Relaxed point defects in Hf2B3 (Cmcm)

Each is one defect in a periodic cell, named by the atoms that it adds and removes. Nearby atoms may have rearranged, and its site needn't be the most stable one. Unless it was free, the lattice is the bulk crystal's, which may come from another functional.

One interstitial Be atom (B54BeHf36), relaxed in r2SCAN with the lattice free:
91
Lattice="0 0 -9.4958 5.2659 10.0856 0 21.0636 20.1713 0" pbc="T T T"
B 10.583 13.224 -8.752
B 19.263 23.31 -8.752
B 1.758 3.34 -8.712
Hf 5.302 6.016 -8.734
B 7.024 7.794 -8.719
B 7.024 9.614 -8.718
Hf 8.808 11.411 -8.73
Hf 14.012 16.102 -8.734
B 15.792 17.853 -8.717
B 15.804 19.671 -8.717
B 19.308 19.671 -8.717
Hf 17.556 21.472 -8.724
Hf 21.037 21.497 -8.73
Hf 22.822 26.124 -8.666
B 24.585 27.939 -8.717
Be 1.758 2.292 -7.131
Hf 3.855 4.066 -7.131
B 7.024 6.866 -7.131
Hf 5.27 8.702 -7.131
Hf 8.778 8.702 -7.131
B 7.024 10.481 -7.131
B 10.55 10.486 -7.131
B 10.585 12.276 -7.131
Hf 12.29 14.121 -7.131
B 15.759 16.938 -7.131
Hf 17.556 18.756 -7.131
B 19.296 20.572 -7.131
B 19.261 22.362 -7.131
Hf 20.725 24.238 -7.131
B 22.822 24.321 -7.131
B 24.618 27.024 -7.131
B 1.758 3.34 -5.55
Hf 22.822 26.124 -5.597
Hf 5.302 6.016 -5.528
B 7.024 7.794 -5.543
B 7.024 9.614 -5.544
Hf 8.808 11.411 -5.532
B 10.583 13.224 -5.51
Hf 14.012 16.102 -5.528
B 15.792 17.853 -5.545
B 15.804 19.671 -5.545
B 19.308 19.671 -5.545
Hf 17.556 21.472 -5.538
Hf 21.037 21.497 -5.532
B 19.263 23.31 -5.511
B 24.585 27.939 -5.545
B 1.758 2.295 -3.977
Hf 3.533 4.058 -3.963
B 7.024 6.848 -3.955
Hf 5.271 8.701 -3.96
Hf 8.777 8.701 -3.96
B 7.024 10.535 -3.976
B 10.536 10.501 -3.96
B 10.552 12.329 -3.953
Hf 12.29 14.134 -3.956
B 15.801 16.909 -3.967
Hf 17.556 18.758 -3.965
B 19.309 20.587 -3.96
B 19.294 22.414 -3.953
Hf 21.047 24.229 -3.963
B 24.577 26.995 -3.967
B 1.758 3.216 -2.383
Hf 5.27 5.986 -2.383
B 7.024 7.788 -2.383
B 7.024 9.625 -2.383
Hf 8.779 11.432 -2.383
B 10.542 13.279 -2.383
Hf 14.044 16.071 -2.383
B 15.8 17.852 -2.383
B 15.804 19.678 -2.383
B 19.308 19.678 -2.383
Hf 17.556 21.495 -2.383
Hf 21.067 21.517 -2.383
B 19.304 23.365 -2.383
Hf 22.822 26.154 -2.383
B 24.578 27.938 -2.383
B 1.758 2.295 -0.79
Hf 3.533 4.058 -0.803
B 7.024 6.848 -0.811
Hf 5.271 8.701 -0.806
Hf 8.777 8.701 -0.806
B 7.024 10.535 -0.79
B 10.536 10.501 -0.807
B 10.552 12.329 -0.813
Hf 12.29 14.134 -0.81
B 15.801 16.909 -0.799
Hf 17.556 18.758 -0.802
B 19.309 20.587 -0.807
B 19.294 22.414 -0.813
Hf 21.047 24.229 -0.803
B 24.577 26.995 -0.799
